Relaxed crystal structures

RbMnCl3 (P63/mmc), relaxed in r2SCAN+rVV10:
{"group": "P6_3/mmc", "cell": {"a": 7.068, "c": 17.55}, "sites": [["Rb", "2b", 0, 0, 0.25], ["Rb", "4f", "1/3", "2/3", 0.0858], ["Mn", "2a", 0, 0, 0], ["Mn", "4f", "1/3", "2/3", 0.662], ["Cl", "6h", 0.5037, 0.0074, 0.25], ["Cl", "12k", 0.1661, 0.3322, 0.5821]]}

Rb2MnCl4 (I4/mmm), relaxed in r2SCAN+rVV10:
{"group": "I4/mmm", "cell": {"a": 4.981, "c": 16.076}, "sites": [["Rb", "4e", 0, 0, 0.3581], ["Mn", "2a", 0, 0, 0], ["Cl", "4c", 0, 0.5, 0], ["Cl", "4e", 0, 0, 0.1569]]}

Rb2MnCl4 (I4/mmm), relaxed in r2SCAN:
{"group": "I4/mmm", "cell": {"a": 5.048, "c": 16.192}, "sites": [["Rb", "4e", 0, 0, 0.3584], ["Mn", "2a", 0, 0, 0], ["Cl", "4c", 0, 0.5, 0], ["Cl", "4e", 0, 0, 0.1561]]}

Cs2RbMnCl6 (P21/c), relaxed in r2SCAN+rVV10:
{"group": "P2_1/n", "cell": {"a": 7.902, "b": 7.593, "c": 10.559, "beta": 93.34}, "sites": [["Mn", "2a", 0, 0, 0], ["Rb", "2d", 0, 0, 0.5], ["Cs", "4e", 0.4997, 0.9806, 0.2456], ["Cl", "4e", 0.0544, -0.0279, 0.2134], ["Cl", "4e", 0.756, 0.2042, 0.0383], ["Cl", "4e", 0.1881, 0.2407, 0.9964]]}

Cs2RbMnCl6 (I4/m), relaxed in r2SCAN+rVV10:
{"group": "I4/m", "cell": {"a": 7.41, "c": 11.49}, "sites": [["Mn", "2a", 0, 0, 0], ["Rb", "2b", 0, 0, 0.5], ["Cs", "4d", 0, 0.5, 0.25], ["Cl", "4e", 0, 0, 0.2277], ["Cl", "8h", 0.1532, 0.2687, 0]]}

Cs2RbMnCl6 (P-1), relaxed in r2SCAN+rVV10:
{"group": "P-1", "cell": {"a": 7.388, "b": 7.846, "c": 12.874, "alpha": 78.21, "beta": 71.62, "gamma": 61.16}, "sites": [["Cs", "2i", 0.109, 0.17, 0.6015], ["Cs", "2i", 0.3619, 0.396, 0.8547], ["Rb", "2i", 0.3106, 0.2084, 0.2107], ["Mn", "1a", 0, 0, 0], ["Mn", "1h", 0.5, 0.5, 0.5], ["Cl", "2i", 0.1324, 0.6412, 0.1013], ["Cl", "2i", 0.1616, 0.6153, 0.6162], ["Cl", "2i", 0.2824, 0.0164, 0.0203], ["Cl", "2i", 0.1934, 0.8761, 0.8315], ["Cl", "2i", 0.3876, 0.3947, 0.3892], ["Cl", "2i", 0.3888, 0.8427, 0.3882]]}

Cs2RbAlCl6 (C2/m), no spin, relaxed in r2SCAN+rVV10:
{"group": "C2/m", "cell": {"a": 12.929, "b": 7.417, "c": 13.453, "beta": 107.7}, "sites": [["Cs", "4i", 0.1071, 0, 0.3592], ["Cs", "4i", 0.3648, 0, 0.1054], ["Rb", "4i", 0.2497, 0, 0.7382], ["Al", "2a", 0, 0, 0], ["Al", "2d", 0, 0.5, 0.5], ["Cl", "4i", 0.1119, 0, 0.8919], ["Cl", "4i", 0.4443, 0, 0.6497], ["Cl", "8j", 0.1081, 0.2217, 0.1042], ["Cl", "8j", 0.1279, 0.2785, 0.5749]]}

Cs2RbMnCl6 (C2/m), relaxed in r2SCAN+rVV10:
{"group": "C2/m", "cell": {"a": 12.975, "b": 7.211, "c": 14.102, "beta": 108.97}, "sites": [["Cs", "4i", 0.0968, 0, 0.3486], ["Cs", "4i", 0.361, 0, 0.0962], ["Rb", "4i", 0.251, 0, 0.7335], ["Mn", "2a", 0, 0, 0], ["Mn", "2d", 0, 0.5, 0.5], ["Cl", "4i", 0.1217, 0, 0.8859], ["Cl", "4i", 0.4582, 0, 0.6673], ["Cl", "8j", 0.1072, 0.2243, 0.101], ["Cl", "8j", 0.1307, 0.2751, 0.5624]]}
